Relaxed structures: amorphous Ta60Hf22Sr18 oxide

A learned potential made each cell by melting and quenching, and DFT then relaxed it at 0 K.

A cell of the glass, with its volume free (Hf7O70Sr6Ta20), relaxed in r2SCAN+rVV10:
103
Lattice="11.3659 0 0 0 11.3659 0 0 0 11.3659" pbc="T T T"
O 5.583 1.859 0.227
O 1.86 2.77 0.198
Ta 1.258 0.77 0.345
Ta 3.863 2.763 0.439
O 2.661 6.988 0.427
O 3.365 0.791 0.546
O 4.397 4.589 0.464
O 3.82 9.426 0.6
O 11.315 7.689 0.725
Hf 5.1 11.081 0.837
O 8.32 2.505 0.873
O 10.658 0.276 1.019
O 0.583 4.85 1.179
Hf 10.784 9.573 1.309
O 1.373 10.255 1.281
O 8.755 9.913 1.421
Ta 8.645 0.641 1.453
Sr 9.308 5.056 1.73
O 6.838 0.162 1.764
Hf 1.443 6.492 1.907
Sr 4.827 6.478 2.106
O 6.148 8.472 2.213
O 1.444 1.397 2.265
O 3.638 2.9 2.272
Ta 1.33 3.425 2.268
Ta 2.889 9.683 2.408
O 6.927 5.278 2.583
O 10.851 3.228 2.693
O 4.461 10.669 2.765
O 2.452 4.995 2.925
O 2.756 7.923 2.928
Ta 7.746 8.987 2.857
O 8.761 1.154 3.216
O 0.001 6.743 3.337
O 10.516 9.387 3.286
O 8.677 7.437 3.488
O 2.071 10.549 3.889
O 5.826 2.934 4.091
O 1.714 3.001 4.211
O 8.756 4.154 4.178
Hf 9.925 2.407 4.276
Ta 6.73 4.556 4.253
O 7.474 10.064 4.257
Sr 5.953 0.503 4.417
O 11.19 0.915 4.393
Hf 3.741 3.525 4.384
Ta 1.774 0.959 4.496
O 4.926 5.298 4.502
Ta 10.399 7.86 4.472
O 3.649 1.506 4.794
O 10.236 6.324 5.728
O 0.317 8.746 5.653
O 8.465 1.871 5.872
O 10.68 3.442 5.859
O 9.104 8.721 5.927
O 7.442 5.057 6.049
Ta 9.382 4.774 6.115
Sr 10.265 10.894 6.114
O 1.468 0.601 6.282
O 6.26 7.823 6.288
O 3.639 3.752 6.482
Sr 4.486 6.278 6.801
O 2.108 6.797 6.82
O 6.548 11.354 6.931
O 5.899 2.588 7.192
Ta 7.78 8.193 7.151
Ta 1.226 8.273 7.277
O 2.454 9.673 7.252
Ta 7.498 1.538 7.448
Ta 4.056 2.527 7.884
O 9.651 4.579 8.009
O 4.171 0.514 8.115
Hf 2.053 0.044 8.161
O 9.058 0.452 8.183
O 8.31 6.745 8.197
O 2.207 2.132 8.276
O 10.904 7.931 8.29
O 0.053 10.826 8.288
O 7.328 9.478 8.448
O 6.214 5.41 8.601
Ta 5.734 10.556 8.72
O 4.503 9.152 8.837
O 8.128 2.941 8.958
Sr 0.42 3.638 9.032
O 6.496 1.074 9.25
Ta 8.127 5.058 9.168
O 3.67 6.203 9.228
O 1.784 8.286 9.48
O 4.249 3.351 9.597
Ta 10.171 11.341 9.667
O 0.462 5.832 9.889
Ta 5.058 5.343 10.118
Ta 0.138 7.566 10.055
O 1.863 11.201 10.201
O 11.242 1.452 10.261
Hf 3.673 8.034 10.411
O 10.429 9.62 10.532
Ta 7.259 2.27 10.608
O 6.804 4.161 10.638
O 9.019 5.601 10.639
O 5.944 10.424 10.58
O 8.551 0.618 10.731
O 5.382 6.98 10.992

A cell of the glass, with its volume free (Hf7O70Sr6Ta20), relaxed in r2SCAN+rVV10:
103
Lattice="11.1818 0 0 0 11.1818 0 0 0 11.1818" pbc="T T T"
O 7.943 3.674 0.031
O 2.797 6.227 0.023
O 4.107 2.239 0.332
Ta 3.213 4.432 0.46
Hf 8.577 1.553 0.608
O 7.518 8.584 0.566
Ta 9.466 8.083 0.8
O 2.878 0.189 0.917
O 1.493 3.304 1.048
O 10.594 2.136 1.165
O 8.576 10.94 1.346
O 6.543 2.049 1.351
O 5.756 10.79 1.353
Ta 1.31 1.265 1.59
Sr 3.299 9.001 1.653
O 10.387 6.794 1.761
Hf 4.501 1.103 2.055
Ta 6.972 9.586 2.113
Sr 9.863 4.43 2.203
O 3.484 4.738 2.225
O 0.292 11.045 2.29
O 5.602 8.39 2.453
O 9.072 8.917 2.564
O 8.704 1.911 2.737
O 2.571 1.747 2.863
O 7.341 4.44 2.949
Sr 5.462 6.005 2.903
Hf 9.661 11.035 3.223
O 5.133 2.551 3.327
Ta 7.035 2.689 3.265
O 4.016 10.732 3.306
O 2.227 8.102 3.659
O 0.25 3.703 3.948
Sr 10.879 7.799 3.926
O 7.643 10.612 3.866
Sr 2.807 3.705 4.287
O 7.058 7.088 4.288
O 10.279 1.208 4.637
O 10.46 9.953 4.797
O 3.884 6.02 4.872
O 7.114 1.856 5.111
Ta 3.555 10.944 5.112
O 1.687 11.042 5.117
O 8.805 3.646 5.173
Ta 2.742 7.38 5.326
O 3.891 1.669 5.364
Ta 10.578 2.972 5.39
O 5.557 10.721 5.529
O 0.973 6.686 5.623
O 9.423 6.762 5.801
Ta 7.325 10.845 5.821
O 3.586 9.126 5.865
Ta 7.559 7.086 5.97
Ta 0.025 11.141 6.215
O 7.555 9.007 6.391
O 0.598 1.816 6.462
O 7.224 5.048 6.493
Ta 7.553 3.036 6.636
O 0.201 4.337 6.598
O 9.197 11.153 6.657
O 2.926 3.588 6.753
O 5.518 3.34 6.994
O 3.763 0.077 7.214
Ta 4.037 2.054 7.238
Hf 10.852 6.271 7.175
O 6.031 7.028 7.266
O 2.703 7.48 7.326
O 1.077 9.796 7.292
O 7.094 0.915 7.433
O 9.122 2.448 7.432
Ta 1.492 3.764 8.032
Ta 5.875 5.274 8.034
Hf 3.054 9.442 7.965
O 10.354 8 8.145
O 9.419 5.295 8.309
O 10.823 0.105 8.371
O 2.419 1.88 8.426
O 1.217 5.665 8.479
Ta 8.817 0.686 8.627
O 4.092 5.326 8.568
O 11.179 2.952 8.745
O 7.097 3.763 8.812
Ta 11.039 9.438 9.037
O 4.769 1.925 9.153
Hf 2.853 6.815 9.248
O 4.256 8.249 9.215
O 8.814 10.076 9.193
Sr 6.738 8.545 9.352
O 1.602 8.641 9.45
O 6.81 6.059 9.522
O 3.465 10.642 9.662
Ta 8.534 5.062 9.916
O 2.043 3.783 9.988
Ta 3.121 1.146 10.14
O 7.386 1.191 10.073
O 9.77 1.657 10.123
Hf 6.08 2.786 10.561
Ta 0.154 2.977 10.634
O 1.226 1.207 10.698
O 8.897 6.749 10.709
O 10.288 4.522 10.862
O 10.661 9.111 10.956
O 5.038 4.478 11.069

A cell of the glass, with its volume free (Hf7O65Sr6Ta18), relaxed in r2SCAN+rVV10:
96
Lattice="11.1991 0 0 0 11.1991 0 0 0 11.1991" pbc="T T T"
O 1.523 3.286 0.087
Ta 0.426 4.838 0.073
O 8.964 7.044 0.259
O 10.091 0.451 0.388
Ta 0.262 1.764 0.512
O 6.124 2.067 0.529
O 2.463 5.726 0.6
O 6.223 7.845 0.732
O 10.405 3.466 0.805
O 0.912 9.237 0.994
Sr 5.934 10.874 1.458
Ta 7.797 7.358 1.688
Sr 8.08 3.278 1.945
O 0.495 5.552 1.998
O 0.701 1.591 2.324
O 6.938 5.727 2.293
O 4.176 1.104 2.437
O 3.172 3.81 2.388
O 7.975 9.147 2.435
Ta 2.546 5.628 2.51
O 2.576 7.599 2.608
O 8.183 0.774 2.735
Ta 1.203 8.896 2.812
O 9.198 6.83 2.961
O 10.594 10.265 2.962
O 5.853 3.477 3.365
Ta 4.238 2.569 3.455
Ta 8.777 10.486 3.531
O 9.801 4.229 3.558
O 1.94 10.382 3.602
O 4.191 5.78 3.672
Ta 10.647 5.95 3.709
O 5.678 10.108 3.721
O 0.192 7.784 3.942
Hf 0.508 0.594 3.987
Ta 6.221 5.538 4.126
O 1.617 5.406 4.248
O 6.678 7.172 4.748
O 11.173 2.46 4.928
O 3.12 3.233 5.004
O 7.619 4.618 4.986
O 5.148 1.366 5.087
O 10.059 11.16 5.103
O 7.724 10.541 5.291
Ta 5.604 10.782 5.373
Hf 9.507 3.74 5.544
Ta 3.296 5.34 5.504
O 1.746 0.807 5.641
O 10.2 5.779 5.581
O 8.38 2.008 5.694
O 5.13 5.058 5.91
O 3.09 7.142 6.013
O 4.041 9.933 6.028
Hf 1.466 2.837 6.253
O 1.351 9.489 6.496
Ta 8.904 0.399 6.59
Sr 6.318 3.028 6.595
O 2.293 4.631 6.931
Sr 7.886 6.664 6.887
Ta 3.088 8.687 7.147
O 10.927 3.573 7.183
Ta 1.365 11.181 7.333
O 8.46 4.304 7.402
O 6.313 10.84 7.392
O 10.73 0.356 7.57
Sr 0.327 6.01 7.626
O 2.021 1.788 7.885
O 8.729 10.174 7.928
O 8.612 1.58 8.222
O 4.522 8.414 8.247
O 9.692 7.385 8.501
O 1.971 7.597 8.46
O 2.556 10.316 8.598
Hf 9.604 3.395 8.811
O 5.494 2.589 8.871
O 6.898 8.053 8.905
Ta 7.007 9.943 8.938
O 1.706 5.012 9.512
Hf 9.718 0.111 9.624
O 10.759 1.923 9.71
Sr 3.172 2.931 9.653
O 11.186 9.702 9.653
O 10.393 4.925 9.81
O 4.33 6.16 9.816
Ta 2.522 6.639 10.035
O 7.614 0.343 10.082
Ta 6.827 2.103 10.062
Ta 10.043 8.045 10.131
Hf 5.225 7.958 10.171
O 5.594 9.994 10.243
O 8.101 3.42 10.295
O 8.73 9.439 10.303
Hf 1.803 9.93 10.545
O 0.483 7.019 10.675
O 3.246 8.439 10.769
O 1.769 0.636 10.979

A cell of the glass, with its volume free (Hf7O69Sr5Ta20), relaxed in r2SCAN+rVV10:
101
Lattice="11.1925 0 0 0 11.1925 0 0 0 11.1925" pbc="T T T"
Ta 8.107 0.482 0.052
O 3.223 3.886 0.122
O 7.473 7.68 0.135
O 1.023 9.904 0.067
O 10.082 0.401 0.165
O 8.479 2.545 0.396
Ta 1.618 8.104 0.648
Ta 4.596 4.724 0.898
Ta 0.795 0.527 0.963
O 11.189 4.543 1.042
O 8.387 9.959 1.009
O 5.9 3.421 1.129
O 2.883 6.589 1.074
O 2.51 0.3 1.574
O 7.036 0.942 1.635
O 0.146 7.971 1.693
Ta 7.287 8.558 1.765
O 5.541 7.689 1.915
Ta 7.579 2.991 2.07
O 0.449 2.097 2.202
O 2.76 8.839 2.249
O 7.77 4.854 2.372
Ta 3.898 7.228 2.54
O 0.26 10.801 2.662
O 4.314 5.298 2.773
O 8.381 7.552 2.846
O 6.302 9.905 2.755
Ta 0.163 3.955 2.886
O 9.279 2.506 2.998
Ta 5.981 0.474 3.331
O 4.173 0.647 3.443
O 10.189 5.297 3.44
O 1.731 4.671 3.507
Hf 2.443 10.664 3.47
O 6.516 2.381 3.579
Hf 10.488 1.08 3.815
Sr 10.401 8.662 3.767
Ta 8.371 5.771 3.985
O 9.093 10.758 3.979
O 3.479 7.048 4.39
O 6.607 6.468 4.597
O 1.328 0.809 4.716
O 1.32 9.203 4.708
O 11.166 2.976 4.789
O 3.774 9.726 4.783
O 6.642 0.203 5.076
O 3.301 2.946 5.133
O 8.256 4.253 5.14
Hf 3.037 5.024 5.092
O 9.292 6.933 5.223
Ta 2.739 8.461 5.662
O 9.435 1.27 5.766
Ta 8.393 10.885 5.83
Sr 6.043 2.965 5.923
Ta 1.752 2.248 5.988
O 1.797 6.58 5.973
O 4.821 5.172 6.143
Hf 9.672 3.346 6.315
Ta 6.051 6.726 6.345
O 9.478 9.418 6.364
O 7.048 8.469 6.493
O 1.825 4.203 6.625
O 4.446 7.77 6.677
O 10.442 5.071 6.918
Hf 9.131 7.545 7.088
O 2.439 1.366 7.403
O 11.163 2.301 7.49
Ta 0.885 5.845 7.537
O 7.454 6.109 7.495
O 2.449 8.885 7.543
O 7.411 11.086 7.482
O 8.157 2.993 7.591
O 5.155 2.118 7.946
O 10.992 7.356 7.931
Hf 6.72 9.413 8.325
O 2.813 6.226 8.446
O 4.826 10.183 8.494
Ta 3.691 7.818 8.641
O 11.108 10.846 8.684
O 5.646 7.59 8.838
O 8.273 8.21 8.868
Sr 3.026 3.248 9.078
O 0.894 4.727 9.137
Ta 5.4 0.784 9.172
Ta 10.786 1.352 9.153
Sr 2.317 10.711 9.174
O 8.89 1.089 9.367
Ta 8.102 3.015 9.504
O 7.045 4.482 9.659
O 9.966 3.475 9.763
Hf 7.107 6.455 9.81
O 3.929 1.087 10.141
O 6.932 10.551 10.092
O 6.714 1.786 10.204
O 9.225 6.042 10.228
O 3.03 8.492 10.243
O 1.077 1.531 10.396
Ta 10.848 5.206 10.521
Sr 9.952 8.758 10.525
O 0.617 6.916 10.616
O 5.382 5.911 10.884

A cell of the glass, with its volume free (Hf7O65Sr6Ta18), relaxed in r2SCAN+rVV10:
96
Lattice="11.1088 0 0 0 11.1088 0 0 0 11.1088" pbc="T T T"
O 9.762 3.221 0.052
O 0.299 8.959 0.246
O 2.542 10.298 0.154
O 1.06 1.688 0.445
Ta 0.541 10.829 0.433
O 8.241 8.329 0.553
O 5.243 10.603 0.766
O 6.352 5 0.881
Ta 4.149 9.138 0.931
Hf 7.979 3.862 0.995
O 8.828 5.776 1.031
Sr 7.696 10.613 0.972
Ta 7.222 6.87 1.078
O 5.464 7.897 1.51
O 7.379 2.039 1.645
Sr 0.031 6.687 1.584
O 0.733 3.936 1.676
O 2.785 5.636 1.847
Sr 4.978 1.391 2.348
O 0.719 11.02 2.268
O 2.887 2.612 2.388
O 3.16 8.842 2.528
Hf 0.821 1.941 2.55
O 10.024 1.918 2.879
O 7.16 6.575 3.036
O 8.308 4.046 3.082
Ta 2.573 4.37 3.167
O 7.499 0.078 3.304
Hf 8.181 1.981 3.572
O 9.878 6.717 3.814
O 8.447 8.921 3.813
O 5.099 10.349 3.842
O 6.204 2.333 4.131
O 4.198 4.326 4.065
Ta 8.324 5.642 4.134
Ta 4.22 8.605 4.125
O 1.249 2.915 4.301
O 1.316 5.323 4.413
O 0.333 8.726 4.571
Ta 6.973 9.924 4.629
O 6.035 8.284 4.782
O 3.897 6.882 4.976
Ta 9.68 8.317 5.138
Hf 5.504 3.574 5.417
O 9.704 4.454 5.365
O 3.118 9.372 5.381
O 8.642 1.618 5.562
Ta 0.461 4.108 5.645
O 7.241 4.77 5.584
O 8.563 6.818 5.889
O 8.561 9.98 5.992
O 6.34 10.906 6.248
Hf 1.291 8.911 6.325
O 3.99 2.512 6.423
O 0.186 2.392 6.558
O 1.226 10.913 6.587
Sr 3.928 0.129 6.751
O 4.51 4.841 6.804
Ta 7.985 0.603 6.919
O 6.527 2.374 6.912
Ta 3.837 6.576 6.866
O 1.95 7.042 6.87
O 10.519 8.526 6.921
O 1.865 4.377 7.018
Ta 8.762 5.158 7.162
O 10.717 5.274 7.396
O 5.301 7.56 7.515
Ta 0.601 1.083 7.812
O 9.75 0.519 7.998
Ta 3.294 3.452 7.968
O 8.768 3.444 8.076
O 6.871 5.099 8.124
O 2.859 9.347 8.058
O 2.424 1.723 8.202
O 8.717 6.664 8.459
Ta 6.713 3.23 8.59
Hf 1.184 5.758 8.623
Ta 6.884 7.34 8.621
O 3.258 5.803 8.665
O 7.454 1.155 8.766
O 7.397 9.06 8.775
O 4.864 3.356 9.134
O 0.918 7.689 9.177
O 0.009 2.374 9.277
Sr 9.776 8.925 9.288
O 0.853 10.662 9.359
Hf 9.214 1.833 9.705
O 2.113 3.885 9.687
Ta 2.063 9.088 9.685
O 7.465 2.984 10.31
O 6.314 6.917 10.315
O 0.245 5.403 10.415
O 3.529 8.065 10.55
O 9.794 0.251 10.923
Ta 0.564 3.543 10.891
Sr 4.195 5.528 10.964

A cell of the glass, with its volume free (Hf7O70Sr6Ta20), relaxed in r2SCAN+rVV10:
103
Lattice="11.5019 0 0 0 11.5019 0 0 0 11.5019" pbc="T T T"
O 9.647 9.295 0.076
Ta 0.413 4.184 0.173
O 10.122 3.713 0.283
O 8.626 6.577 0.395
Hf 11.051 1.377 0.636
O 1.486 5.729 0.595
Ta 1.723 10.224 0.699
Sr 7.94 10.895 0.803
Hf 5.148 8.488 0.955
O 5.447 10.474 1.109
O 1.232 2.703 1.187
O 7.42 3.031 1.162
O 3.199 8.915 1.17
O 3.011 0.138 1.43
O 6.143 6.504 1.438
Ta 9.343 8.135 1.399
O 4.956 1.562 1.674
O 0.239 11.228 1.68
Sr 8.986 4.668 2.143
O 10.876 7.318 2.065
O 11.382 4.595 2.28
O 10.683 2.094 2.547
Hf 1.026 6.258 2.525
O 7.778 8.093 2.532
Ta 6.615 2.159 2.641
O 9.617 9.86 2.628
O 7.493 0.645 2.84
O 1.337 9.363 2.792
O 2.877 6.862 2.94
O 5.128 8.434 2.978
Ta 3.685 0.831 3.055
Ta 0.724 3.027 3.253
Ta 11.209 10.234 3.445
Ta 6.429 6.971 3.476
Hf 3.218 8.793 3.489
O 2.197 1.767 3.554
O 1.95 4.564 3.611
O 7.517 3.315 3.86
O 5.035 5.775 4.018
O 5.012 2.011 4.051
O 7.765 5.724 4.053
O 3.653 10.774 4.094
O 11.34 0.267 4.5
O 0.69 6.647 4.511
Hf 3.197 5.874 4.775
O 9.975 4.96 5.019
O 10.92 9.191 5.016
O 0.182 2.771 5.075
O 3.245 7.941 5.248
O 6.528 7.867 5.171
Ta 8.195 4.354 5.402
O 3.643 3.923 5.707
Ta 10.527 1.406 5.911
O 9.031 2.513 5.881
Ta 5.005 2.422 6.008
Ta 11.402 5.877 6.021
O 6.605 3.271 6.326
O 9.576 11.197 6.356
O 5.257 0.659 6.472
O 1.816 5.47 6.537
Ta 10.02 9.264 6.722
O 7.77 5.603 6.777
O 5.139 6.261 6.936
O 10.773 7.347 6.865
Sr 3.724 9.92 6.92
Ta 6.637 7.294 6.954
O 8.363 8.547 6.987
O 10.956 4.487 7.344
Sr 7.534 0.652 7.517
Ta 2.809 4.088 7.573
O 11.003 1.639 7.693
O 5.805 8.931 7.728
O 4.245 2.77 7.763
O 1.636 2.842 8.349
O 10.959 9.67 8.26
O 2.02 11.435 8.25
Sr 5.972 4.458 8.509
O 2.358 8.597 8.477
Ta 11.062 3.342 8.779
O 3.499 5.059 8.921
O 7.013 2.355 9.136
O 7.053 7.125 9.171
Hf 1.17 9.854 9.235
O 7.966 10.403 9.169
O 9.34 3.222 9.418
Ta 6.64 9.246 9.459
Hf 2.056 1.208 9.747
O 0.354 4.82 9.845
O 5.343 10.515 9.963
Sr 2.608 6.904 10.214
O 0.402 2.407 10.45
O 3.771 1.751 10.54
Ta 7.898 2.616 10.722
O 7.085 4.617 10.681
O 2.926 10.778 10.681
O 0.686 0.025 10.827
O 4.98 7.181 10.842
Ta 6.877 6.46 11.081
O 1.054 8.878 11.071
O 6.515 1.106 11.195
O 9.213 1.262 11.325
O 6.968 8.649 11.331
Ta 4.781 0.335 11.383
